Crystal record: Cu2In4SbPS4 (C222)

This crystal was built from CuIn2SbTe2 (I-4m2; itself a constructed crystal) by replacing 50% of the Sb by Bi in an ordered pattern, then replacing Bi by P, then replacing Te by S.

r2SCAN: meta-GGA DFT (our DFT code), gave the structure
HSE06: hybrid DFT (VASP), at the r2SCAN geometry
PBEsol: plane-wave DFT (our DFT code), relaxed for itself

Computing times, on virtual CPUs of a shared AMD EPYC server
Method | k-points | One run
r2SCAN (our DFT code) | 4×4×4 | 91 s on 1 CPU
PBEsol (our DFT code) | 4×4×4 | 60 s on 1 CPU
revTPSS (VASP) | 4×4×4 | not given
HSE06 (VASP) | 2×2×2 | not given
N12-SX (VASP) | 2×2×2 | not given
One run is the wall time to compute the 12-atom cell from scratch, at fixed geometry with those k-points, plus any analysis of its bands, orbitals and charges, which differs between methods.

Spin-orbit coupling is left out of the properties listed below, though the crystal holds Sb. The formation energy's elemental references include orthorhombic P and the S8 molecule.

data_Cu2In4SbPS4
_symmetry_space_group_name_H-M 'C222'
_symmetry_Int_Tables_number 21
_cell_length_a 5.868
_cell_length_b 16.785
_cell_length_c 5.864
_cell_angle_alpha 90
_cell_angle_beta 90
_cell_angle_gamma 90
loop_
_atom_site_label
_atom_site_fract_x
_atom_site_fract_y
_atom_site_fract_z
Cu1 0.25 0.75 0.2477
In1 0.2642 0.0973 0.2645
P1 0 0.5 0.5
Sb1 0 0 0
S1 0 0.1845 0.5
S2 0 0.3166 0

In has 1 P at 2.55, 2 S at 2.53 to 2.54 and 1 Sb at 2.73 Å; Cu has 4 S at 2.35 to 2.36 Å.

At 0 K, r2SCAN finds no imaginary vibration at the zone centre.

Property | Method and value
Band gap (eV) | r2SCAN gives 0.00, HSE06 gives 0.60, PBEsol gives 0.00
Formation energy (eV/atom) | r2SCAN gives −0.477, PBEsol gives −0.330
Volume per atom (Å³) | r2SCAN gives 24.07, PBEsol gives 23.56
Bulk modulus (GPa) | PBEsol gives 65
Shear modulus (GPa) | PBEsol gives 24
Debye temperature from elasticity (K) | PBEsol gives 251

It has no band gap in r2SCAN.